Relaxed structures: C2/m TiO(201) on Im-3m W(110)

2 cells of TiO(201) on 10 of W(110), with [010] along [1-1-5]; the film is strained by +3.0% and −2.0% in the plane and −0.4% along its normal. The learned potential PET-MAD placed the film on the substrate, for up to three pairs of terminations. DFT then relaxed up to 6 Å on each side of the interface, with the rest of the substrate held and the rest of the film rigid, and the same atoms of each slab alone.

The interface (40 O, 40 Ti and 60 W atoms), relaxed in r2SCAN+rVV10:
140
Lattice="-6.3832 -5.1584 0 7.295 -5.1584 0 0 0 38.4" pbc="T T F"
W -0.911 -9.024 6.976
W 1.825 -9.024 6.976
W -4.559 -6.445 6.976
W -1.823 -6.445 6.976
W 0.913 -6.445 6.976
W 3.648 -6.445 6.976
W -2.735 -3.866 6.976
W 0.001 -3.866 6.976
W 2.736 -3.866 6.976
W -0.911 -1.287 6.976
W -2.734 -7.736 9.127
W 0.001 -7.736 9.127
W 2.737 -7.736 9.127
W -6.382 -5.157 9.127
W -3.646 -5.157 9.127
W -0.911 -5.157 9.127
W 1.825 -5.157 9.127
W 4.561 -5.157 9.127
W -1.823 -2.578 9.127
W 0.913 -2.578 9.127
W 1.824 -9.027 11.355
W -1.824 -6.448 11.355
W 0.912 -6.448 11.355
W 3.647 -6.448 11.355
W -2.736 -3.869 11.355
W 0 -3.869 11.355
W 2.736 -3.869 11.355
W 5.471 -3.869 11.355
W -0.912 -1.29 11.355
W 1.824 -1.29 11.355
W 0.006 -7.728 13.59
W 2.743 -7.732 13.587
W -6.381 -5.156 13.59
W -3.647 -5.157 13.589
W -0.909 -5.158 13.595
W 1.831 -5.157 13.601
W 4.566 -5.153 13.592
W -1.819 -2.585 13.59
W 0.919 -2.581 13.596
W 3.654 -2.584 13.595
W -0.902 -9.014 15.826
W 1.82 -9.012 15.808
W -1.823 -6.435 15.822
W 0.922 -6.446 15.838
W 3.666 -6.441 15.831
W -2.735 -3.863 15.825
W 0.024 -3.876 15.846
W 2.749 -3.876 15.848
W -0.904 -1.296 15.831
W 1.835 -1.305 15.822
W 2.749 -7.696 18.037
W -3.694 -5.166 18.029
W 4.601 -5.066 17.985
W -1.765 -2.644 18.049
W -0.003 -0.056 17.964
W -2.745 -7.691 18.11
W -0.018 -7.662 18.06
W -0.923 -5.196 18.064
W 1.876 -5.096 18.132
W 0.946 -2.617 18.076
O 5.93 -5.08 19.763
Ti 1.353 -8.948 20.107
Ti 4.123 -6.282 20.135
O 2.822 -7.694 20.163
Ti -2.931 -3.791 20.25
Ti -0.189 -4.188 20.415
Ti -0.373 -1.441 20.444
Ti -3.645 -6.515 20.454
Ti -0.639 -6.993 20.972
Ti 2.565 -4.186 21.023
O 1.176 -2.713 21.018
O -1.887 -5.355 21.08
O -2.363 -7.97 21.389
O 0.87 -5.505 21.45
O 0.665 -8.397 21.862
O 3.847 -5.667 21.926
Ti -5.203 -4.761 22.454
O -3.555 -3.525 22.469
Ti -2.009 -2.228 22.499
O -0.42 -0.931 22.495
O -3.888 -6.259 22.811
O -0.672 -3.704 22.917
Ti -2.228 -5.025 23.043
Ti 0.939 -2.434 23.049
Ti -2.584 -7.744 23.383
Ti 0.632 -5.174 23.369
Ti 0.277 -7.898 23.7
Ti 3.455 -5.283 23.738
O 1.944 -6.681 23.998
O 5.129 -4.085 24.002
O 1.63 -9.417 24.417
O 4.811 -6.823 24.427
Ti 3.31 -8.234 24.472
Ti 6.496 -5.64 24.489
O -2.648 -4.575 24.934
O 0.549 -1.989 24.938
Ti -1.292 -6.093 25.341
Ti 1.899 -3.514 25.341
O -2.866 -7.406 25.473
O 0.325 -4.826 25.473
O 0.062 -7.616 25.861
O 3.254 -5.036 25.861
Ti 1.691 -6.34 26.084
Ti 4.883 -3.761 26.084
Ti 1.375 -9.134 26.424
Ti 4.567 -6.555 26.424
Ti -3.036 -4.149 26.836
Ti 0.156 -1.57 26.836
O -4.586 -5.494 26.957
O -1.394 -2.914 26.957
O -1.686 -5.676 27.415
O 1.505 -3.097 27.415
Ti -3.251 -6.999 27.491
Ti -0.06 -4.419 27.491
O 1.28 -5.917 27.97
O 4.471 -3.337 27.97
O 1.055 -8.751 28.436
Ti 2.633 -7.44 28.419
O 4.246 -6.172 28.436
Ti 5.824 -4.861 28.419
O -3.309 -3.826 28.898
O -0.117 -1.247 28.898
Ti -4.879 -5.144 29.033
Ti -1.688 -2.565 29.033
Ti -1.992 -5.329 29.616
Ti 1.199 -2.75 29.616
Ti 0.921 -5.523 29.816
Ti 4.112 -2.944 29.816
O -0.641 -6.835 30.113
O 2.55 -4.256 30.113
Ti 0.673 -8.355 30.311
Ti 3.865 -5.776 30.311
O 2.206 -6.981 30.439
O 5.398 -4.402 30.439
O -5.391 -4.577 30.935
O -2.199 -1.997 30.935
Ti -4.218 -5.919 31.396
Ti -1.027 -3.34 31.396
O -2.405 -4.91 31.485
O 0.787 -2.331 31.485

The strained slab of C2/m TiO(201) alone (40 O and 40 Ti atoms), relaxed in r2SCAN+rVV10:
80
Lattice="-6.3832 -5.1584 0 7.295 -5.1584 0 0 0 25.6" pbc="T T F"
O 2.918 -7.676 6.901
O 6.109 -5.097 6.901
Ti 1.275 -8.846 7.342
Ti 4.466 -6.267 7.342
Ti -3.299 -3.764 7.833
Ti -0.108 -1.184 7.833
O -1.979 -5.306 8.014
O 1.213 -2.727 8.014
Ti -3.679 -6.478 8.196
Ti -0.487 -3.899 8.196
O 0.827 -5.431 8.557
O 4.018 -2.852 8.557
Ti -0.726 -6.783 8.707
Ti 2.466 -4.204 8.707
O 0.697 -8.303 9.076
O 3.889 -5.724 9.076
Ti -5.22 -4.674 9.589
Ti -2.028 -2.095 9.589
O -3.573 -3.448 9.781
O -0.381 -0.869 9.781
O -3.881 -6.204 10.223
Ti -2.206 -5.009 10.232
O -0.69 -3.625 10.223
Ti 0.985 -2.43 10.232
Ti -2.532 -7.747 10.65
Ti 0.659 -5.167 10.65
Ti 0.277 -7.872 10.977
Ti 3.469 -5.293 10.977
O 1.963 -6.682 11.25
O 5.155 -4.103 11.25
O 1.636 -9.398 11.645
O 4.827 -6.818 11.645
Ti 3.331 -8.225 11.808
Ti 6.523 -5.645 11.808
O -2.618 -4.562 12.173
O 0.574 -1.983 12.173
Ti -1.281 -6.077 12.584
Ti 1.911 -3.498 12.584
O -2.855 -7.389 12.715
O 0.337 -4.81 12.715
O 0.074 -7.599 13.104
O 3.265 -5.02 13.104
Ti 1.702 -6.324 13.327
Ti 4.894 -3.744 13.327
Ti 1.387 -9.118 13.667
Ti 4.578 -6.539 13.667
Ti -3.025 -4.133 14.079
Ti 0.167 -1.554 14.079
O -4.574 -5.477 14.2
O -1.383 -2.898 14.2
Ti -3.24 -6.982 14.734
O -1.675 -5.66 14.658
Ti -0.048 -4.403 14.734
O 1.517 -3.08 14.658
O 1.291 -5.9 15.213
O 4.483 -3.321 15.213
O 1.066 -8.734 15.678
Ti 2.644 -7.423 15.662
O 4.258 -6.155 15.678
Ti 5.835 -4.844 15.662
O -3.297 -3.81 16.14
O -0.106 -1.23 16.14
Ti -4.868 -5.128 16.276
Ti -1.677 -2.548 16.276
Ti -1.981 -5.313 16.859
Ti 1.21 -2.733 16.859
Ti 0.932 -5.506 17.059
Ti 4.124 -2.927 17.059
O -0.63 -6.819 17.356
O 2.562 -4.24 17.356
Ti 0.684 -8.339 17.554
Ti 3.876 -5.76 17.554
O 2.217 -6.964 17.682
O 5.409 -4.385 17.682
O -5.379 -4.56 18.178
O -2.188 -1.981 18.178
Ti -4.207 -5.902 18.639
Ti -1.015 -3.323 18.639
O -2.394 -4.894 18.728
O 0.798 -2.315 18.728

The interface (40 O, 40 Ti and 60 W atoms), relaxed in r2SCAN+rVV10:
140
Lattice="-6.3832 -5.1584 0 7.295 -5.1584 0 0 0 38.4" pbc="T T F"
W -0.911 -9.024 7.11
W 1.825 -9.024 7.11
W -4.559 -6.445 7.11
W -1.823 -6.445 7.11
W 0.913 -6.445 7.11
W 3.648 -6.445 7.11
W -2.735 -3.866 7.11
W 0.001 -3.866 7.11
W 2.736 -3.866 7.11
W -0.911 -1.287 7.11
W -2.734 -7.736 9.261
W 0.001 -7.736 9.261
W 2.737 -7.736 9.261
W -6.382 -5.157 9.261
W -3.646 -5.157 9.261
W -0.911 -5.157 9.261
W 1.825 -5.157 9.261
W 4.561 -5.157 9.261
W -1.823 -2.578 9.261
W 0.913 -2.578 9.261
W 1.824 -9.027 11.489
W -1.824 -6.448 11.489
W 0.912 -6.448 11.489
W 3.647 -6.448 11.489
W -2.736 -3.869 11.489
W 0 -3.869 11.489
W 2.736 -3.869 11.489
W 5.471 -3.869 11.489
W -0.912 -1.29 11.489
W 1.824 -1.29 11.489
W 0.003 -7.747 13.732
W 2.727 -7.733 13.732
W -6.381 -5.159 13.736
W -3.646 -5.151 13.724
W -0.911 -5.159 13.717
W 1.821 -5.163 13.728
W 4.555 -5.16 13.74
W -1.823 -2.572 13.723
W 0.918 -2.575 13.72
W 3.648 -2.59 13.722
W -1.825 -6.475 15.944
W -0.002 -3.861 15.927
W -2.743 -3.849 15.926
W 1.826 -9.03 15.982
W -4.544 -6.456 15.956
W 0.913 -6.449 15.977
W 3.638 -6.436 15.974
W 2.731 -3.881 15.991
W 5.473 -3.883 15.982
W -0.905 -1.277 15.974
W -0.982 -5.176 18.035
W -3.664 -5.073 18.117
W -1.843 -2.529 18.139
W -2.625 -7.796 18.184
W 0.059 -7.816 18.232
W 1.75 -5.202 18.209
W 0.954 -2.553 18.168
W 0.002 -0.006 18.228
W 2.733 -7.718 18.256
W 4.537 -5.228 18.295
O -2.093 -5.047 20.079
Ti -3.803 -6.329 20.245
Ti -0.398 -3.789 20.178
O 1.047 -2.421 20.291
O -2.408 -7.677 20.46
Ti -0.671 -6.476 20.472
Ti 2.483 -3.872 20.502
O 0.924 -5.169 20.614
Ti 5.374 -3.982 20.593
Ti 1.813 -9.154 20.787
Ti 5.074 -6.719 20.796
Ti 2.254 -6.555 20.857
O 6.603 -5.427 21.489
O 3.544 -8.004 21.552
O -1.037 -2.995 21.921
O -4.274 -5.514 21.952
Ti -2.508 -4.417 22.021
Ti 0.622 -1.795 22.165
O -1.144 -5.937 22.44
O 2.067 -3.34 22.483
Ti 0.192 -7.453 22.909
O 5.015 -3.608 22.924
O 1.865 -6.209 22.969
Ti 3.428 -4.838 22.983
O 1.521 -8.925 23.334
O 4.723 -6.357 23.398
Ti 6.341 -5.094 23.529
Ti 3.176 -7.697 23.558
Ti -4.461 -5.262 23.959
Ti -1.261 -2.697 23.958
Ti -1.607 -5.435 24.295
Ti 1.603 -2.873 24.326
O -3.118 -6.807 24.536
O 0.069 -4.242 24.534
O -0.233 -6.974 24.932
Ti -1.737 -8.368 25.001
Ti 1.448 -5.798 25.01
O 2.972 -4.413 24.958
O 2.777 -7.268 25.472
O 5.969 -4.689 25.472
Ti -3.165 -3.621 25.883
Ti 0.027 -1.042 25.883
O -4.739 -4.933 26.015
O -1.547 -2.354 26.015
O -1.83 -5.147 26.426
O 1.361 -2.568 26.426
Ti -3.386 -6.481 26.574
Ti -0.194 -3.902 26.574
Ti -0.516 -6.666 26.966
Ti 2.676 -4.087 26.966
Ti 2.376 -6.838 27.396
Ti 5.567 -4.259 27.396
O 0.805 -8.157 27.546
O 3.997 -5.578 27.546
O -3.548 -3.214 27.894
O -0.357 -0.635 27.894
Ti -5.129 -4.524 28.024
Ti -1.938 -1.945 28.024
O -3.781 -6.031 28.485
O -0.59 -3.452 28.485
Ti -2.456 -7.545 28.984
O -0.827 -6.297 28.991
Ti 0.736 -4.966 28.984
O 2.365 -3.718 28.991
O 2.105 -6.519 29.504
O 5.297 -3.94 29.504
Ti 0.57 -7.876 29.717
Ti 3.762 -5.296 29.717
Ti 3.457 -8.038 29.871
Ti 6.649 -5.459 29.871
Ti -4.222 -5.527 30.297
Ti -1.03 -2.948 30.297
O -2.606 -4.238 30.705
O 0.586 -1.659 30.705
Ti -1.205 -5.899 30.866
Ti 1.986 -3.319 30.866
O -2.944 -7.001 30.957
O 0.248 -4.422 30.957
O -0.077 -7.205 31.365
O 3.114 -4.625 31.365

The strained slab of C2/m TiO(201) alone (40 O and 40 Ti atoms), relaxed in r2SCAN+rVV10:
80
Lattice="-6.3832 -5.1584 0 7.295 -5.1584 0 0 0 25.6" pbc="T T F"
O -2.084 -4.913 7.113
O 1.108 -2.334 7.113
Ti -3.655 -6.223 7.319
Ti -0.463 -3.644 7.319
O -2.349 -7.745 7.381
O 0.842 -5.166 7.381
Ti -0.779 -6.399 7.801
Ti 2.413 -3.82 7.8
Ti 2.029 -6.499 8.279
Ti 5.221 -3.92 8.279
O 3.368 -8.016 8.443
O 6.56 -5.437 8.443
Ti 1.718 -9.257 8.609
Ti 4.908 -6.676 8.609
O -4.111 -5.701 9.117
Ti -2.572 -4.349 9.065
O -0.919 -3.121 9.117
Ti 0.619 -1.769 9.065
O -1.204 -5.915 9.613
O 1.987 -3.336 9.613
Ti 0.165 -7.447 10.092
Ti 3.356 -4.867 10.092
O 1.783 -6.185 10.237
O 4.975 -3.606 10.237
O 1.506 -8.946 10.672
Ti 3.155 -7.722 10.689
O 4.698 -6.367 10.672
Ti 6.347 -5.143 10.689
Ti -4.45 -5.301 11.095
Ti -1.259 -2.722 11.095
Ti -1.613 -5.448 11.48
Ti 1.578 -2.869 11.48
O -3.128 -6.831 11.707
O 0.064 -4.252 11.707
O -0.269 -6.976 12.129
O 2.922 -4.397 12.129
Ti -1.772 -8.377 12.276
Ti 1.419 -5.798 12.276
O 2.765 -7.284 12.648
O 5.957 -4.705 12.648
Ti -3.176 -3.637 13.059
Ti 0.015 -1.058 13.059
O -4.751 -4.949 13.191
O -1.559 -2.37 13.191
O -1.842 -5.163 13.601
O 1.35 -2.584 13.601
Ti -3.397 -6.496 13.75
Ti -0.206 -3.917 13.75
Ti -0.527 -6.681 14.142
Ti 2.664 -4.102 14.142
Ti 2.364 -6.853 14.572
Ti 5.555 -4.274 14.572
O 0.794 -8.172 14.722
O 3.985 -5.593 14.722
O -3.56 -3.23 15.07
O -0.368 -0.65 15.07
Ti -5.141 -4.54 15.201
Ti -1.949 -1.96 15.201
O -3.793 -6.046 15.661
O -0.601 -3.467 15.661
Ti -2.468 -7.56 16.16
O -0.839 -6.313 16.166
Ti 0.724 -4.981 16.16
O 2.353 -3.734 16.166
O 2.094 -6.535 16.68
O 5.285 -3.956 16.68
Ti 0.559 -7.891 16.893
Ti 3.75 -5.312 16.893
Ti 3.445 -8.053 17.047
Ti 6.637 -5.474 17.047
Ti -4.233 -5.542 17.473
Ti -1.042 -2.963 17.473
O -2.617 -4.254 17.881
O 0.574 -1.675 17.881
Ti -1.217 -5.914 18.042
Ti 1.974 -3.335 18.042
O -2.956 -7.016 18.133
O 0.236 -4.437 18.133
O -0.089 -7.22 18.541
O 3.103 -4.641 18.541

The interface (40 O, 40 Ti and 60 W atoms), relaxed in r2SCAN+rVV10:
140
Lattice="-6.3832 -5.1584 0 7.295 -5.1584 0 0 0 38.4" pbc="T T F"
W -0.911 -9.024 6.976
W 1.825 -9.024 6.976
W -4.559 -6.445 6.976
W -1.823 -6.445 6.976
W 0.913 -6.445 6.976
W 3.648 -6.445 6.976
W -2.735 -3.866 6.976
W 0.001 -3.866 6.976
W 2.736 -3.866 6.976
W -0.911 -1.287 6.976
W -2.734 -7.736 9.127
W 0.001 -7.736 9.127
W 2.737 -7.736 9.127
W -6.382 -5.157 9.127
W -3.646 -5.157 9.127
W -0.911 -5.157 9.127
W 1.825 -5.157 9.127
W 4.561 -5.157 9.127
W -1.823 -2.578 9.127
W 0.913 -2.578 9.127
W 1.824 -9.027 11.355
W -1.824 -6.448 11.355
W 0.912 -6.448 11.355
W 3.647 -6.448 11.355
W -2.736 -3.869 11.355
W 0 -3.869 11.355
W 2.736 -3.869 11.355
W 5.471 -3.869 11.355
W -0.912 -1.29 11.355
W 1.824 -1.29 11.355
W 0.915 -10.309 13.599
W 0.001 -7.739 13.602
W 2.729 -7.731 13.589
W -3.643 -5.155 13.595
W -0.91 -5.164 13.594
W 1.819 -5.158 13.596
W 4.558 -5.151 13.596
W -1.818 -2.571 13.582
W 0.916 -2.578 13.577
W 3.652 -2.583 13.594
W -4.543 -6.453 15.813
W 3.633 -6.434 15.803
W -2.73 -3.866 15.782
W -0.01 -3.875 15.806
W 2.724 -3.862 15.842
W -0.898 -1.289 15.805
W -0.913 -9.021 15.859
W 1.804 -9.022 15.859
W -1.808 -6.474 15.86
W 0.909 -6.45 15.868
W -3.628 -5.044 17.946
W -1.84 -2.506 17.933
W -0.969 -5.213 17.986
W 4.548 -5.205 18.026
W 0.919 -2.537 18.001
W 0.959 -10.271 18.059
W 2.762 -7.647 18.06
W 1.727 -5.152 18.056
W 3.719 -2.682 18.129
W 0.083 -7.808 18.258
O -2.297 -5.017 19.779
O 0.817 -2.348 20.029
Ti -4.011 -6.291 20.067
Ti -0.726 -3.594 20.057
O -2.696 -7.743 20.248
O 0.716 -5.059 20.219
Ti 5.091 -4.057 20.403
Ti 1.919 -6.599 20.529
O 0.203 -7.794 20.601
O 3.471 -5.312 20.877
Ti 1.573 -9.316 20.956
O 3.201 -8.107 21.108
Ti 4.775 -6.796 21.079
O 6.358 -5.487 21.194
Ti -2.774 -4.46 21.656
Ti 0.328 -1.761 21.787
Ti -3.042 -7.283 22.149
Ti 0.182 -4.686 22.099
O -1.413 -5.995 22.317
O 1.778 -3.413 22.39
O 4.689 -3.63 22.642
Ti -0.055 -7.577 22.74
O 1.5 -6.21 22.651
Ti 3.167 -4.999 22.827
O 1.296 -9.038 23.096
O 4.474 -6.497 23.152
Ti -4.702 -5.32 23.602
Ti -1.516 -2.801 23.605
O -3.02 -4.175 23.728
O 0.162 -1.574 23.795
O -0.113 -4.356 24.13
O -3.313 -6.92 24.155
Ti -1.641 -5.72 24.371
Ti 1.54 -3.123 24.397
Ti 1.212 -5.902 24.71
Ti 4.427 -3.306 24.71
Ti 0.908 -8.656 25.052
Ti 4.111 -6.09 25.078
O 2.544 -7.41 25.302
O 5.735 -4.831 25.302
O -5.021 -5.038 25.687
O -1.829 -2.459 25.687
Ti -3.399 -3.776 25.821
Ti -0.208 -1.197 25.821
O -2.065 -5.279 26.239
O 1.127 -2.7 26.239
Ti -0.711 -6.788 26.64
Ti 2.481 -4.209 26.64
O 0.94 -5.564 26.74
O 4.132 -2.985 26.74
O 0.638 -8.315 27.178
O 3.83 -5.736 27.178
Ti 2.292 -7.089 27.363
Ti 5.483 -4.51 27.363
Ti -5.355 -4.654 27.758
Ti -2.164 -2.074 27.758
O -4.005 -6.192 28.155
Ti -2.452 -4.853 28.206
O -0.814 -3.613 28.155
Ti 0.739 -2.273 28.206
O -1.084 -6.414 28.63
O 2.108 -3.835 28.63
Ti -2.669 -7.718 28.765
Ti 0.523 -5.139 28.765
O 1.878 -6.651 29.303
O 5.069 -4.072 29.303
Ti 3.266 -8.158 29.688
Ti 6.457 -5.579 29.688
O 1.7 -9.488 29.824
O 4.891 -6.909 29.824
Ti -4.267 -5.876 30.142
Ti -1.075 -3.297 30.142
O -2.757 -4.485 30.413
O 0.434 -1.906 30.413
Ti -1.427 -6.03 30.57
Ti 1.765 -3.451 30.57
Ti 1.333 -6.116 31.067
Ti 4.525 -3.537 31.067
O -0.355 -7.288 31.531
O 2.836 -4.709 31.531

The strained slab of C2/m TiO(201) alone (40 O and 40 Ti atoms), relaxed in r2SCAN+rVV10:
80
Lattice="-6.3832 -5.1584 0 7.295 -5.1584 0 0 0 25.6" pbc="T T F"
O -2.333 -4.913 6.839
O 0.858 -2.334 6.839
Ti -3.756 -6.45 6.953
Ti -0.565 -3.871 6.953
O -2.542 -7.813 7.393
O 0.649 -5.234 7.393
O 0.339 -7.993 7.944
O 3.531 -5.414 7.944
Ti 1.864 -6.62 8.051
Ti 5.056 -4.041 8.051
O 3.196 -8.138 8.236
O 6.387 -5.559 8.236
Ti 1.645 -9.451 8.545
Ti 4.837 -6.872 8.545
Ti -2.754 -4.472 8.735
Ti 0.437 -1.893 8.735
Ti -3.063 -7.239 9.243
Ti 0.128 -4.66 9.243
O -1.434 -5.985 9.494
O 1.757 -3.406 9.494
Ti -0.072 -7.542 9.944
O 1.496 -6.213 9.918
Ti 3.12 -4.963 9.944
O 4.687 -3.634 9.918
O 1.271 -9.052 10.401
O 4.463 -6.472 10.401
Ti -4.668 -5.399 10.827
Ti -1.477 -2.82 10.827
O -3.033 -4.164 10.927
O 0.158 -1.585 10.927
O -3.339 -6.911 11.337
O -0.147 -4.332 11.337
Ti -1.692 -5.673 11.566
Ti 1.499 -3.093 11.566
Ti 1.181 -5.85 11.901
Ti 4.373 -3.271 11.901
Ti 0.873 -8.62 12.298
Ti 4.064 -6.041 12.298
O 2.508 -7.372 12.494
O 5.7 -4.793 12.494
O -5.057 -5.001 12.878
O -1.865 -2.422 12.878
Ti -3.435 -3.738 13.012
Ti -0.243 -1.159 13.012
O -2.1 -5.241 13.43
O 1.091 -2.662 13.43
Ti -0.747 -6.751 13.831
Ti 2.445 -4.172 13.831
O 0.904 -5.527 13.932
O 4.096 -2.948 13.932
O 0.602 -8.277 14.369
O 3.794 -5.698 14.369
Ti 2.256 -7.051 14.554
Ti 5.447 -4.472 14.554
Ti -5.391 -4.616 14.949
Ti -2.2 -2.037 14.949
O -4.041 -6.154 15.347
O -0.85 -3.575 15.347
Ti -2.488 -4.815 15.397
Ti 0.704 -2.236 15.397
O -1.12 -6.376 15.822
O 2.072 -3.797 15.822
Ti -2.704 -7.681 15.956
Ti 0.487 -5.102 15.956
O 1.842 -6.614 16.494
O 5.033 -4.034 16.494
Ti 3.23 -8.121 16.879
Ti 6.421 -5.542 16.879
O 1.664 -9.45 17.015
O 4.856 -6.871 17.015
Ti -4.303 -5.839 17.334
Ti -1.111 -3.259 17.334
O -2.793 -4.448 17.605
O 0.398 -1.868 17.605
Ti -1.463 -5.993 17.761
Ti 1.729 -3.413 17.761
Ti 1.297 -6.079 18.258
Ti 4.489 -3.499 18.258
O -0.391 -7.251 18.722
O 2.8 -4.672 18.722
